Relaxed structures from a DFT study of CH3F adsorbed on bare cubic TaN(100), distorted

They can include metastable forms and reference structures, such as a clean host or a free molecule. Learned potentials proposed many of the starting structures, and made any amorphous part.

A slab (CFH3N48Ta48), relaxed in r2SCAN+rVV10 with the first 32 atoms held:
101
Lattice="12.4087 0 0 0 12.4087 0 0 0 22" pbc="T T F"
N 0 0 5
N 3.102 0 5
N 6.204 0 5
N 9.306 0 5
Ta 1.551 1.551 5
Ta 4.653 1.551 5
Ta 7.755 1.551 5
Ta 10.858 1.551 5
N 0 3.102 5
N 3.102 3.102 5
N 6.204 3.102 5
N 9.306 3.102 5
Ta 1.551 4.653 5
Ta 4.653 4.653 5
Ta 7.755 4.653 5
Ta 10.858 4.653 5
N 0 6.204 5
N 3.102 6.204 5
N 6.204 6.204 5
N 9.306 6.204 5
Ta 1.551 7.755 5
Ta 4.653 7.755 5
Ta 7.755 7.755 5
Ta 10.858 7.755 5
N 0 9.306 5
N 3.102 9.306 5
N 6.204 9.306 5
N 9.306 9.306 5
Ta 1.551 10.858 5
Ta 4.653 10.858 5
Ta 7.755 10.858 5
Ta 10.858 10.858 5
Ta 9.164 0.007 7.117
N 4.639 1.348 7.085
N 10.851 1.381 7.145
N 1.593 1.735 7.099
N 7.755 1.724 7.143
Ta 9.445 3.099 7.115
N 1.602 4.462 7.103
N 7.764 4.484 7.149
N 4.595 4.833 7.099
N 10.844 4.823 7.143
Ta 9.161 6.207 7.113
N 4.6 7.571 7.102
N 10.851 7.582 7.144
N 1.602 7.946 7.103
N 7.764 7.928 7.146
Ta 9.454 9.303 7.114
N 1.604 10.677 7.106
N 7.774 10.682 7.132
N 10.845 11.03 7.144
N 4.622 11.054 7.103
Ta 2.896 0.005 7.162
Ta 6.308 0 7.25
Ta 3.318 3.081 7.166
Ta 6.052 3.1 7.212
Ta 12.321 3.102 7.23
Ta 0.146 6.204 7.191
Ta 2.881 6.203 7.16
Ta 6.288 6.206 7.225
Ta 3.321 9.316 7.157
Ta 6.059 9.308 7.197
Ta 12.326 9.308 7.227
Ta 0.15 12.407 7.191
Ta 7.639 1.441 9.242
Ta 4.739 1.52 9.242
Ta 1.422 1.627 9.219
Ta 10.982 1.666 9.242
Ta 10.982 4.537 9.241
Ta 1.428 4.574 9.222
Ta 4.776 4.757 9.216
Ta 7.626 4.778 9.247
Ta 7.628 7.641 9.244
Ta 4.777 7.681 9.223
Ta 1.434 7.838 9.222
Ta 10.988 7.872 9.244
Ta 10.989 10.739 9.242
Ta 1.428 10.774 9.224
Ta 4.766 10.909 9.217
Ta 7.65 10.963 9.23
N 9.316 3.104 9.349
N 9.298 6.205 9.346
N 9.32 9.303 9.35
N 3.064 12.401 9.349
N 9.302 0.003 9.353
N 3.127 3.118 9.372
N 3.067 6.208 9.362
N 3.139 9.302 9.37
N 12.377 6.204 9.543
N 12.378 12.407 9.542
N 6.247 3.118 9.553
N 6.243 9.307 9.555
N 6.182 12.393 9.817
N 0.023 3.102 9.921
N 6.182 6.209 9.945
N 0.024 9.304 9.932
F 4.521 1.569 11.546
H 3.603 3.306 12.059
H 5.402 3.281 12.194
C 4.477 2.735 12.366
H 4.395 2.378 13.389

A slab (CFH3N48Ta48), relaxed in r2SCAN+rVV10 with the first 32 atoms held:
101
Lattice="12.4087 0 0 0 12.4087 0 0 0 22" pbc="T T F"
N 0 0 5
N 3.102 0 5
N 6.204 0 5
N 9.306 0 5
Ta 1.551 1.551 5
Ta 4.653 1.551 5
Ta 7.755 1.551 5
Ta 10.858 1.551 5
N 0 3.102 5
N 3.102 3.102 5
N 6.204 3.102 5
N 9.306 3.102 5
Ta 1.551 4.653 5
Ta 4.653 4.653 5
Ta 7.755 4.653 5
Ta 10.858 4.653 5
N 0 6.204 5
N 3.102 6.204 5
N 6.204 6.204 5
N 9.306 6.204 5
Ta 1.551 7.755 5
Ta 4.653 7.755 5
Ta 7.755 7.755 5
Ta 10.858 7.755 5
N 0 9.306 5
N 3.102 9.306 5
N 6.204 9.306 5
N 9.306 9.306 5
Ta 1.551 10.858 5
Ta 4.653 10.858 5
Ta 7.755 10.858 5
Ta 10.858 10.858 5
N 4.605 1.361 7.103
N 10.843 1.38 7.143
N 1.601 1.737 7.105
N 7.773 1.724 7.134
Ta 9.451 3.107 7.114
N 1.598 4.464 7.102
N 7.761 4.481 7.144
N 4.607 4.841 7.102
N 10.853 4.827 7.146
Ta 9.164 6.2 7.113
N 4.601 7.572 7.103
N 10.844 7.587 7.144
N 1.6 7.945 7.102
N 7.765 7.924 7.149
Ta 9.444 9.311 7.115
N 1.593 10.669 7.097
N 7.755 10.686 7.14
N 10.85 11.029 7.145
N 4.623 11.054 7.089
Ta 9.162 12.402 7.115
Ta 0.149 0.002 7.192
Ta 6.29 -0.001 7.237
Ta 3.321 3.101 7.16
Ta 6.056 3.098 7.193
Ta 12.323 3.102 7.229
Ta 0.148 6.205 7.193
Ta 2.884 6.205 7.16
Ta 6.29 6.204 7.231
Ta 3.321 9.317 7.161
Ta 6.052 9.308 7.208
Ta 12.32 9.306 7.23
Ta 2.889 12.405 7.164
Ta 7.636 1.437 9.237
Ta 4.778 1.466 9.225
Ta 1.428 1.634 9.223
Ta 10.985 1.67 9.242
Ta 10.985 4.539 9.244
Ta 1.432 4.576 9.221
Ta 4.774 4.726 9.222
Ta 7.629 4.765 9.242
Ta 7.628 7.631 9.247
Ta 4.774 7.662 9.223
Ta 1.429 7.833 9.22
Ta 10.983 7.873 9.242
Ta 10.982 10.743 9.242
Ta 1.425 10.782 9.218
Ta 7.634 10.976 9.241
N 9.299 -0.001 9.35
N 9.317 3.106 9.349
N 9.298 6.203 9.348
N 3.125 9.296 9.348
N 9.317 9.306 9.348
Ta 4.754 10.911 9.251
N 3.062 0.005 9.355
N 3.137 3.102 9.361
N 3.066 6.203 9.364
N 12.375 0.003 9.544
N 6.237 3.098 9.545
N 12.375 6.205 9.546
N 6.249 9.294 9.549
N 6.203 0.016 9.915
N 0.024 3.106 9.924
N 6.181 6.199 9.929
N 0.025 9.308 9.916
F 4.458 10.736 11.537
H 6.106 9.814 12.288
C 5.488 10.678 12.527
H 6.049 11.606 12.454
H 4.977 10.569 13.478

A slab (CFH3N48Ta48), relaxed in r2SCAN+rVV10 with the first 32 atoms held:
101
Lattice="12.4087 0 0 0 12.4087 0 0 0 22" pbc="T T F"
N 0 0 5
N 3.102 0 5
N 6.204 0 5
N 9.306 0 5
Ta 1.551 1.551 5
Ta 4.653 1.551 5
Ta 7.755 1.551 5
Ta 10.858 1.551 5
N 0 3.102 5
N 3.102 3.102 5
N 6.204 3.102 5
N 9.306 3.102 5
Ta 1.551 4.653 5
Ta 4.653 4.653 5
Ta 7.755 4.653 5
Ta 10.858 4.653 5
N 0 6.204 5
N 3.102 6.204 5
N 6.204 6.204 5
N 9.306 6.204 5
Ta 1.551 7.755 5
Ta 4.653 7.755 5
Ta 7.755 7.755 5
Ta 10.858 7.755 5
N 0 9.306 5
N 3.102 9.306 5
N 6.204 9.306 5
N 9.306 9.306 5
Ta 1.551 10.858 5
Ta 4.653 10.858 5
Ta 7.755 10.858 5
Ta 10.858 10.858 5
N 4.601 1.367 7.103
N 10.844 1.382 7.144
N 1.6 1.741 7.102
N 7.765 1.72 7.149
Ta 9.444 3.106 7.115
N 1.593 4.465 7.097
N 7.755 4.482 7.141
N 4.623 4.85 7.09
N 10.85 4.824 7.145
Ta 9.162 6.198 7.116
N 4.606 7.566 7.103
N 10.843 7.585 7.143
N 1.601 7.942 7.105
N 7.773 7.929 7.134
Ta 9.451 9.312 7.114
N 1.598 10.669 7.102
N 7.761 10.685 7.144
N 4.607 11.045 7.101
N 10.853 11.031 7.146
Ta 9.164 12.405 7.113
Ta 0.148 0.001 7.193
Ta 2.884 0 7.16
Ta 6.29 0 7.231
Ta 3.321 3.112 7.161
Ta 6.052 3.104 7.209
Ta 12.32 3.102 7.23
Ta 0.149 6.206 7.192
Ta 2.889 6.201 7.164
Ta 6.29 6.204 7.237
Ta 3.321 9.306 7.16
Ta 6.056 9.303 7.193
Ta 12.323 9.306 7.229
Ta 7.628 1.426 9.247
Ta 4.774 1.457 9.223
Ta 1.429 1.629 9.22
Ta 10.983 1.669 9.242
Ta 10.983 4.539 9.242
Ta 1.425 4.578 9.218
Ta 7.634 4.772 9.241
Ta 7.636 7.642 9.236
Ta 4.778 7.67 9.225
Ta 1.428 7.838 9.223
Ta 10.985 7.875 9.241
Ta 10.985 10.743 9.244
Ta 1.432 10.78 9.221
Ta 4.774 10.931 9.222
Ta 7.629 10.97 9.242
N 3.125 3.092 9.348
N 9.317 3.102 9.348
Ta 4.754 4.707 9.251
N 9.317 9.31 9.349
N 9.298 12.407 9.348
N 3.063 6.21 9.355
N 9.3 6.204 9.35
N 3.137 9.306 9.361
N 3.066 12.407 9.364
N 12.375 0.001 9.546
N 6.249 3.09 9.549
N 12.375 6.208 9.544
N 6.237 9.303 9.545
N 0.025 3.104 9.917
N 6.203 6.221 9.915
N 0.024 9.31 9.924
N 6.181 12.403 9.929
F 4.458 4.535 11.538
H 6.093 3.593 12.291
H 6.063 5.386 12.446
C 5.489 4.467 12.526
H 4.977 4.373 13.479

A slab (CFH3N48Ta48), relaxed in r2SCAN+rVV10 with the first 32 atoms held:
101
Lattice="12.4087 0 0 0 12.4087 0 0 0 22" pbc="T T F"
N 0 0 5
N 3.102 0 5
N 6.204 0 5
N 9.306 0 5
Ta 1.551 1.551 5
Ta 4.653 1.551 5
Ta 7.755 1.551 5
Ta 10.858 1.551 5
N 0 3.102 5
N 3.102 3.102 5
N 6.204 3.102 5
N 9.306 3.102 5
Ta 1.551 4.653 5
Ta 4.653 4.653 5
Ta 7.755 4.653 5
Ta 10.858 4.653 5
N 0 6.204 5
N 3.102 6.204 5
N 6.204 6.204 5
N 9.306 6.204 5
Ta 1.551 7.755 5
Ta 4.653 7.755 5
Ta 7.755 7.755 5
Ta 10.858 7.755 5
N 0 9.306 5
N 3.102 9.306 5
N 6.204 9.306 5
N 9.306 9.306 5
Ta 1.551 10.858 5
Ta 4.653 10.858 5
Ta 7.755 10.858 5
Ta 10.858 10.858 5
Ta 9.173 0.044 7.129
N 4.661 1.358 7.13
N 10.896 1.362 7.131
N 1.597 1.722 7.1
N 7.717 1.714 7.07
Ta 9.431 3.037 7.124
Ta 3.336 3.083 7.146
N 1.605 4.449 7.099
N 7.8 4.512 7.125
N 4.596 4.846 7.096
N 10.817 4.794 7.143
Ta 9.176 6.256 7.115
N 4.598 7.572 7.109
N 10.889 7.581 7.142
N 1.594 7.933 7.103
Ta 3.315 9.318 7.142
Ta 9.445 9.268 7.114
N 1.611 10.669 7.113
N 7.777 10.711 7.118
N 10.835 11.007 7.146
N 4.659 11.063 7.096
Ta 2.917 12.406 7.147
Ta 6.051 3.099 7.186
Ta 12.332 3.094 7.231
Ta 0.149 6.183 7.194
Ta 2.876 6.195 7.159
Ta 6.287 6.221 7.228
N 7.738 7.942 7.163
Ta 6.056 9.313 7.215
Ta 12.332 9.305 7.239
Ta 0.163 12.387 7.189
Ta 6.337 0.045 7.331
Ta 1.428 1.625 9.215
Ta 10.982 1.661 9.233
Ta 10.982 4.537 9.237
Ta 1.432 4.574 9.216
Ta 4.778 4.749 9.21
Ta 7.634 4.789 9.227
Ta 4.776 7.676 9.23
Ta 1.439 7.834 9.224
Ta 10.979 7.874 9.242
Ta 1.432 10.766 9.226
Ta 4.73 10.818 9.2
Ta 10.993 10.75 9.242
Ta 7.692 10.949 9.215
N 3.114 3.13 9.321
N 9.322 3.114 9.343
N 9.305 6.212 9.35
Ta 7.629 7.647 9.258
N 3.066 12.4 9.309
N 9.355 12.394 9.341
Ta 4.742 1.52 9.411
Ta 7.692 1.466 9.444
N 3.07 6.203 9.357
N 3.139 9.287 9.399
N 9.316 9.309 9.362
N 6.255 3.134 9.474
N 12.372 6.206 9.539
N 12.394 12.399 9.537
N 6.252 9.3 9.58
N 6.148 12.337 9.654
N 0.025 3.103 9.906
N 6.184 6.206 9.931
N 0.022 9.299 9.925
F 4.532 1.606 11.307
C 7.828 1.41 11.626
H 7.958 0.404 12.039
H 8.677 2.014 11.969
H 6.916 1.823 12.07

A slab (CFH3N48Ta48), relaxed in rev-vdW-DF2 with the first 32 atoms held:
101
Lattice="12.4534 0 0 0 12.4534 0 0 0 22.0792" pbc="T T F"
N 0 0 5.018
N 3.113 0 5.018
N 6.226 0 5.018
N 9.339 0 5.018
Ta 1.557 1.557 5.018
Ta 4.67 1.557 5.018
Ta 7.783 1.557 5.018
Ta 10.897 1.557 5.018
N 0 3.113 5.018
N 3.113 3.113 5.018
N 6.226 3.113 5.018
N 9.339 3.113 5.018
Ta 1.557 4.67 5.018
Ta 4.67 4.67 5.018
Ta 7.783 4.67 5.018
Ta 10.897 4.67 5.018
N 0 6.226 5.018
N 3.113 6.226 5.018
N 6.226 6.226 5.018
N 9.339 6.226 5.018
Ta 1.557 7.783 5.018
Ta 4.67 7.783 5.018
Ta 7.783 7.783 5.018
Ta 10.897 7.783 5.018
N 0 9.339 5.018
N 3.113 9.339 5.018
N 6.226 9.339 5.018
N 9.339 9.339 5.018
Ta 1.557 10.897 5.018
Ta 4.67 10.897 5.018
Ta 7.783 10.897 5.018
Ta 10.897 10.897 5.018
N 4.646 1.375 7.149
N 1.581 4.488 7.149
N 4.643 4.85 7.149
N 1.583 7.965 7.149
N 1.578 10.716 7.145
N 4.658 11.083 7.127
Ta 0.129 0 7.238
N 10.885 1.387 7.163
N 1.585 1.734 7.152
N 7.795 1.727 7.158
Ta 3.298 3.113 7.177
Ta 6.097 3.111 7.24
Ta 9.483 3.113 7.163
N 7.79 4.501 7.165
N 10.889 4.837 7.165
Ta 0.129 6.226 7.238
Ta 2.928 6.226 7.177
Ta 9.195 6.225 7.159
N 4.64 7.606 7.151
N 10.883 7.616 7.164
N 7.791 7.951 7.169
Ta 3.299 9.348 7.18
Ta 6.089 9.342 7.25
Ta 9.478 9.342 7.162
N 7.784 10.729 7.158
N 10.888 11.065 7.165
Ta 2.931 12.45 7.178
Ta 9.196 12.452 7.163
Ta 6.33 0.002 7.268
Ta 12.353 3.111 7.26
Ta 6.325 6.228 7.26
Ta 12.35 9.34 7.26
Ta 4.758 1.546 9.266
Ta 7.697 1.481 9.273
Ta 1.466 1.575 9.267
Ta 10.99 1.638 9.274
Ta 10.991 4.592 9.276
Ta 1.471 4.654 9.264
Ta 4.757 4.684 9.265
Ta 7.688 4.745 9.276
Ta 4.759 7.743 9.266
Ta 7.686 7.692 9.279
Ta 1.468 7.798 9.264
Ta 10.99 7.864 9.273
Ta 10.989 10.821 9.274
Ta 1.461 10.884 9.261
Ta 4.738 10.895 9.281
Ta 7.703 10.98 9.268
N 3.079 0.004 9.416
N 9.346 0.001 9.419
N 3.142 3.114 9.428
N 9.339 3.117 9.417
N 3.082 6.225 9.431
N 9.342 6.224 9.412
N 3.131 9.327 9.411
N 9.339 9.339 9.413
N 12.422 0.003 9.623
N 6.258 3.112 9.625
N 12.421 6.227 9.622
N 6.268 9.328 9.609
N 6.199 0.007 9.756
N 0.037 3.116 9.779
N 6.191 6.218 9.797
N 0.037 9.341 9.775
F 4.491 10.796 11.611
H 6.212 9.989 12.37
H 6.064 11.794 12.463
C 5.549 10.835 12.585
H 5.059 10.743 13.559

A slab (CFH3N48Ta48), relaxed in vdW-DF2 with the first 32 atoms held:
101
Lattice="12.7711 0 0 0 12.7711 0 0 0 22.6424" pbc="T T F"
N 0 0 5.146
N 3.193 0 5.146
N 6.385 0 5.146
N 9.578 0 5.146
Ta 1.596 1.596 5.146
Ta 4.789 1.596 5.146
Ta 7.981 1.596 5.146
Ta 11.175 1.596 5.146
N 0 3.193 5.146
N 3.193 3.193 5.146
N 6.385 3.193 5.146
N 9.578 3.193 5.146
Ta 1.596 4.789 5.146
Ta 4.789 4.789 5.146
Ta 7.981 4.789 5.146
Ta 11.175 4.789 5.146
N 0 6.385 5.146
N 3.193 6.385 5.146
N 6.385 6.385 5.146
N 9.578 6.385 5.146
Ta 1.596 7.981 5.146
Ta 4.789 7.981 5.146
Ta 7.981 7.981 5.146
Ta 11.175 7.981 5.146
N 0 9.578 5.146
N 3.193 9.578 5.146
N 6.385 9.578 5.146
N 9.578 9.578 5.146
Ta 1.596 11.175 5.146
Ta 4.789 11.175 5.146
Ta 7.981 11.175 5.146
Ta 11.175 11.175 5.146
N 4.723 1.394 7.327
N 8.045 1.706 7.344
N 1.657 1.804 7.327
Ta 9.655 3.328 7.331
N 1.648 4.624 7.33
N 4.739 4.96 7.328
Ta 9.508 6.257 7.333
N 4.729 7.784 7.327
N 1.661 8.192 7.324
Ta 9.649 9.706 7.332
N 1.647 11.009 7.325
N 4.75 11.358 7.314
Ta 9.502 12.643 7.332
Ta 0.181 0.033 7.407
Ta 2.951 0.016 7.381
N 11.119 1.5 7.353
Ta 3.434 3.183 7.378
Ta 6.202 3.16 7.404
N 7.89 4.63 7.378
N 11.272 4.956 7.388
Ta 0.186 6.419 7.407
Ta 2.953 6.402 7.377
N 11.123 7.885 7.354
N 8.034 8.08 7.359
Ta 3.438 9.573 7.378
Ta 6.203 9.552 7.425
N 7.888 11.015 7.378
N 11.262 11.337 7.385
Ta 12.723 3.212 7.511
Ta 6.436 6.371 7.513
Ta 12.722 9.596 7.508
Ta 6.432 12.758 7.505
Ta 7.842 1.436 9.534
Ta 1.445 1.731 9.549
Ta 11.318 1.764 9.543
Ta 4.935 4.874 9.548
Ta 1.445 8.118 9.547
Ta 11.318 8.144 9.542
Ta 1.44 11.083 9.547
N 3.177 0.004 9.585
Ta 4.951 1.442 9.555
N 3.201 3.202 9.587
N 9.611 3.203 9.602
Ta 1.454 4.695 9.55
Ta 11.32 4.663 9.576
Ta 7.844 4.916 9.569
N 3.184 6.383 9.591
N 9.554 6.381 9.604
Ta 4.944 7.831 9.55
Ta 7.843 7.815 9.55
N 3.193 9.586 9.579
N 9.61 9.58 9.599
Ta 11.314 11.043 9.573
Ta 4.906 11.236 9.56
Ta 7.832 11.312 9.57
N 9.543 12.765 9.601
N 12.729 0.026 9.791
N 6.42 3.167 9.787
N 12.738 6.411 9.794
N 6.436 9.543 9.803
N 6.399 0.007 10.313
N 0.018 3.21 10.297
N 6.372 6.364 10.298
N 0.016 9.594 10.296
F 4.541 11.019 11.914
H 6.189 10.182 12.822
H 6.065 11.98 12.916
C 5.539 11.034 12.998
H 4.961 10.944 13.912

A slab (CFH3N48Ta48), relaxed in RPBE with the first 32 atoms held:
101
Lattice="12.5552 0 0 0 12.5552 0 0 0 22.2596" pbc="T T F"
N 0 0 5.059
N 3.139 0 5.059
N 6.277 0 5.059
N 9.416 0 5.059
Ta 1.569 1.569 5.059
Ta 4.708 1.569 5.059
Ta 7.846 1.569 5.059
Ta 10.986 1.569 5.059
N 0 3.139 5.059
N 3.139 3.139 5.059
N 6.277 3.139 5.059
N 9.416 3.139 5.059
Ta 1.569 4.708 5.059
Ta 4.708 4.708 5.059
Ta 7.846 4.708 5.059
Ta 10.986 4.708 5.059
N 0 6.277 5.059
N 3.139 6.277 5.059
N 6.277 6.277 5.059
N 9.416 6.277 5.059
Ta 1.569 7.846 5.059
Ta 4.708 7.846 5.059
Ta 7.846 7.846 5.059
Ta 10.986 7.846 5.059
N 0 9.416 5.059
N 3.139 9.416 5.059
N 6.277 9.416 5.059
N 9.416 9.416 5.059
Ta 1.569 10.986 5.059
Ta 4.708 10.986 5.059
Ta 7.846 10.986 5.059
Ta 10.986 10.986 5.059
N 4.662 1.387 7.192
N 10.97 1.398 7.227
N 7.863 1.742 7.221
N 1.612 1.752 7.193
Ta 9.556 3.141 7.21
N 1.611 4.526 7.191
N 7.858 4.536 7.227
N 4.666 4.89 7.191
N 10.976 4.88 7.228
Ta 9.278 6.275 7.208
N 4.664 7.666 7.191
N 10.971 7.676 7.227
N 1.612 8.03 7.19
N 7.859 8.017 7.229
Ta 9.552 9.417 7.209
N 1.609 10.802 7.189
N 7.855 10.815 7.226
N 4.669 11.173 7.194
N 10.972 11.157 7.227
Ta 9.275 12.553 7.209
Ta 0.134 0.001 7.277
Ta 6.359 -0.001 7.295
Ta 3.342 3.14 7.25
Ta 6.142 3.137 7.278
Ta 12.471 3.139 7.294
Ta 0.135 6.278 7.279
Ta 2.935 6.277 7.25
Ta 6.362 6.277 7.294
Ta 3.344 9.421 7.25
Ta 6.138 9.419 7.286
Ta 12.468 9.416 7.293
Ta 2.934 12.554 7.252
Ta 4.823 1.49 9.332
Ta 7.721 1.457 9.342
Ta 1.454 1.647 9.331
Ta 11.114 1.685 9.344
Ta 1.457 4.636 9.33
Ta 11.113 4.596 9.346
Ta 4.819 4.781 9.33
Ta 7.718 4.819 9.345
Ta 7.717 7.727 9.346
Ta 4.821 7.763 9.329
Ta 1.456 7.921 9.328
Ta 11.114 7.961 9.344
Ta 1.453 10.914 9.326
Ta 11.114 10.873 9.344
Ta 7.718 11.104 9.346
Ta 4.815 11.053 9.351
N 3.098 0.004 9.489
N 9.397 0 9.477
N 3.176 3.138 9.497
N 9.435 3.141 9.477
N 3.099 6.278 9.501
N 9.397 6.276 9.477
N 3.17 9.412 9.482
N 9.437 9.416 9.475
N 12.529 0.003 9.668
N 6.301 3.137 9.669
N 12.529 6.278 9.67
N 6.311 9.409 9.662
N 6.263 0.011 10.025
N 0.026 3.142 10.017
N 6.25 6.274 10.021
N 0.028 9.417 10.012
F 4.418 10.811 12.069
H 5.906 11.954 12.893
C 5.296 11.083 13.159
H 5.922 10.196 13.314
H 4.67 11.284 14.037

A slab (CFH3N48Ta48), relaxed in rev-vdW-DF2 with the first 32 atoms held:
101
Lattice="12.4534 0 0 0 12.4534 0 0 0 22.0792" pbc="T T F"
N 0 0 5.018
N 3.113 0 5.018
N 6.226 0 5.018
N 9.339 0 5.018
Ta 1.557 1.557 5.018
Ta 4.67 1.557 5.018
Ta 7.783 1.557 5.018
Ta 10.897 1.557 5.018
N 0 3.113 5.018
N 3.113 3.113 5.018
N 6.226 3.113 5.018
N 9.339 3.113 5.018
Ta 1.557 4.67 5.018
Ta 4.67 4.67 5.018
Ta 7.783 4.67 5.018
Ta 10.897 4.67 5.018
N 0 6.226 5.018
N 3.113 6.226 5.018
N 6.226 6.226 5.018
N 9.339 6.226 5.018
Ta 1.557 7.783 5.018
Ta 4.67 7.783 5.018
Ta 7.783 7.783 5.018
Ta 10.897 7.783 5.018
N 0 9.339 5.018
N 3.113 9.339 5.018
N 6.226 9.339 5.018
N 9.339 9.339 5.018
Ta 1.557 10.897 5.018
Ta 4.67 10.897 5.018
Ta 7.783 10.897 5.018
Ta 10.897 10.897 5.018
N 10.88 1.372 7.142
N 7.778 1.732 7.086
N 7.8 4.489 7.142
N 10.882 7.608 7.149
N 7.809 10.72 7.142
Ta 2.973 0.012 7.157
Ta 9.149 0.016 7.187
N 4.674 1.389 7.154
N 1.564 1.732 7.151
Ta 3.274 3.104 7.158
Ta 9.501 3.094 7.176
Ta 12.322 3.116 7.236
N 1.57 4.498 7.165
N 4.663 4.838 7.152
N 10.862 4.837 7.157
Ta 2.965 6.229 7.165
Ta 6.358 6.229 7.248
Ta 9.169 6.233 7.168
N 4.666 7.604 7.17
N 1.555 7.947 7.161
N 7.812 7.969 7.158
Ta 3.26 9.32 7.156
Ta 9.528 9.342 7.178
Ta 12.329 9.345 7.236
N 1.582 10.73 7.169
N 4.657 11.054 7.153
N 10.875 11.081 7.15
Ta 6.367 0.024 7.255
Ta 6.107 3.079 7.287
Ta 0.1 6.217 7.263
Ta 6.121 9.33 7.256
Ta 0.108 12.45 7.254
Ta 1.461 1.475 9.258
Ta 10.991 1.545 9.253
Ta 4.744 4.611 9.251
Ta 1.461 4.746 9.272
Ta 7.717 4.729 9.251
Ta 10.984 4.688 9.267
Ta 1.464 7.708 9.27
Ta 4.758 7.837 9.276
Ta 7.7 7.78 9.27
Ta 10.976 7.766 9.264
Ta 4.761 10.8 9.258
Ta 7.704 10.861 9.251
Ta 10.974 10.912 9.26
Ta 1.451 10.957 9.273
Ta 4.727 1.608 9.445
N 3.083 3.131 9.367
N 9.376 3.122 9.395
N 3.111 6.226 9.428
N 3.11 9.329 9.414
N 9.368 9.333 9.433
N 3.097 12.43 9.385
N 9.344 12.425 9.409
Ta 7.733 1.533 9.46
N 9.321 6.237 9.454
N 6.188 12.411 9.549
N 0.03 3.117 9.616
N 6.297 3.151 9.61
N 0.024 9.334 9.63
N 6.187 6.229 9.656
N 12.417 6.231 9.777
N 6.264 9.324 9.759
N 12.415 12.447 9.765
F 4.551 1.624 11.359
C 7.846 1.414 11.652
H 8.073 0.395 12.011
H 8.645 2.077 12.032
H 6.896 1.724 12.115

A slab (CFH3N48Ta48), relaxed in vdW-DF2 with the first 32 atoms held:
101
Lattice="12.7711 0 0 0 12.7711 0 0 0 22.6424" pbc="T T F"
N 0 0 5.146
N 3.193 0 5.146
N 6.385 0 5.146
N 9.578 0 5.146
Ta 1.596 1.596 5.146
Ta 4.789 1.596 5.146
Ta 7.981 1.596 5.146
Ta 11.175 1.596 5.146
N 0 3.193 5.146
N 3.193 3.193 5.146
N 6.385 3.193 5.146
N 9.578 3.193 5.146
Ta 1.596 4.789 5.146
Ta 4.789 4.789 5.146
Ta 7.981 4.789 5.146
Ta 11.175 4.789 5.146
N 0 6.385 5.146
N 3.193 6.385 5.146
N 6.385 6.385 5.146
N 9.578 6.385 5.146
Ta 1.596 7.981 5.146
Ta 4.789 7.981 5.146
Ta 7.981 7.981 5.146
Ta 11.175 7.981 5.146
N 0 9.578 5.146
N 3.193 9.578 5.146
N 6.385 9.578 5.146
N 9.578 9.578 5.146
Ta 1.596 11.175 5.146
Ta 4.789 11.175 5.146
Ta 7.981 11.175 5.146
Ta 11.175 11.175 5.146
N 7.854 1.71 7.245
N 1.653 1.752 7.33
N 1.67 4.582 7.321
N 8.044 4.704 7.343
N 4.73 4.992 7.327
Ta 9.524 6.528 7.331
N 4.742 7.817 7.327
N 1.661 8.152 7.334
Ta 9.652 9.447 7.333
N 1.68 10.975 7.34
N 8.026 11.104 7.344
N 4.789 11.399 7.334
Ta 9.52 0.155 7.357
N 4.793 1.416 7.357
N 11.299 1.448 7.37
Ta 9.626 3.022 7.35
Ta 3.454 3.186 7.363
Ta 6.199 3.212 7.382
N 11.124 4.87 7.36
Ta 0.19 6.354 7.408
Ta 2.951 6.37 7.373
N 11.281 7.838 7.382
N 7.895 8.143 7.399
Ta 3.444 9.601 7.363
Ta 6.21 9.615 7.428
N 11.133 11.268 7.362
Ta 0.202 12.731 7.394
Ta 2.99 12.756 7.369
Ta 12.743 3.187 7.513
Ta 6.434 6.409 7.509
Ta 12.742 9.574 7.515
Ta 6.466 0.054 7.619
Ta 1.453 1.71 9.544
Ta 11.311 4.632 9.541
Ta 1.45 4.67 9.545
Ta 4.947 4.942 9.541
Ta 7.844 4.962 9.53
Ta 11.334 11.041 9.544
Ta 4.916 11.204 9.537
Ta 7.92 11.301 9.529
N 3.194 0.014 9.55
Ta 11.334 1.73 9.565
N 3.198 3.203 9.56
N 9.605 3.192 9.614
N 3.19 6.389 9.589
N 9.554 6.394 9.598
Ta 7.837 7.844 9.583
Ta 4.94 7.882 9.552
Ta 1.465 8.088 9.553
Ta 11.328 8.136 9.573
N 3.222 9.577 9.617
N 9.614 9.59 9.61
Ta 1.453 11.042 9.556
N 9.623 12.747 9.611
Ta 4.893 1.534 9.738
N 6.441 3.228 9.719
Ta 7.928 1.519 9.789
N 12.732 6.377 9.785
N 6.446 9.583 9.82
N 12.769 12.758 9.78
N 6.372 12.698 10.058
N 0.025 3.194 10.294
N 6.376 6.393 10.309
N 0.029 9.571 10.306
F 4.674 1.659 11.674
C 8.086 1.521 12.011
H 8.867 2.221 12.333
H 8.331 0.535 12.42
H 7.136 1.836 12.453
